Relaxed structures: Fm-3m Pd(111) on P6422 TaSi2(0001)

3 cells of Pd(111) on 1 of TaSi2(0001), with [11-2] along [11-20]; the film is strained by −0.1% and −0.1% in the plane and +0.3% along its normal. The learned potential PET-MAD placed the film on the substrate, for up to three pairs of terminations. DFT then relaxed up to 6 Å on each side of the interface, with the rest of the substrate held and the rest of the film rigid, and the same atoms of each slab alone.

The interface (Pd18Si12Ta6), relaxed in r2SCAN+rVV10:
36
Lattice="4.7672 0 0 -2.3836 4.1285 0 0 0 38.4" pbc="T T F"
Si 3.607 0.728 7.106
Si -1.228 3.403 7.107
Ta 1.193 2.064 7.214
Ta 2.383 0 9.307
Si -0.001 1.307 9.31
Si 2.387 2.818 9.31
Si 1.14 0.665 11.478
Ta -1.192 2.064 11.474
Si 1.243 3.466 11.476
Si 3.621 0.663 13.666
Ta 1.188 2.066 13.658
Si -1.245 3.467 13.666
Si 0.007 1.286 15.834
Si 2.366 2.84 15.835
Ta -0.005 4.124 15.886
Ta 3.563 2.055 17.934
Si 1.173 0.741 18.133
Si 1.235 3.445 18.134
Pd 2.853 0.782 20.135
Pd 0.474 2.179 20.076
Pd -1.9 3.551 20.085
Pd -0.329 0.785 22.396
Pd 2.053 2.161 22.396
Pd -0.338 3.522 22.406
Pd 1.233 0.755 24.645
Pd 1.236 3.507 24.646
Pd -1.152 2.126 24.669
Pd 2.812 0.739 26.899
Pd 0.429 2.115 26.899
Pd -1.955 3.492 26.899
Pd -0.365 0.736 29.13
Pd 2.019 2.112 29.13
Pd -0.365 3.489 29.13
Pd 1.225 0.739 31.389
Pd -1.159 2.115 31.389
Pd 1.225 3.491 31.389

The strained slab of Fm-3m Pd(111) alone (Pd18), relaxed in r2SCAN+rVV10:
18
Lattice="4.7672 0 0 -2.3836 4.1285 0 0 0 25.6" pbc="T T F"
Pd 2.812 0.787 7.198
Pd 0.43 2.165 7.197
Pd -1.954 3.539 7.2
Pd -0.367 0.782 9.456
Pd 2.016 2.157 9.458
Pd -0.368 3.534 9.457
Pd 1.22 0.777 11.684
Pd -1.163 2.152 11.685
Pd 1.221 3.529 11.684
Pd 2.811 0.774 13.913
Pd 0.428 2.15 13.913
Pd -1.956 3.526 13.913
Pd -0.366 0.771 16.144
Pd 2.018 2.147 16.144
Pd -0.366 3.523 16.144
Pd 1.224 0.773 18.403
Pd -1.16 2.15 18.403
Pd 1.224 3.526 18.403
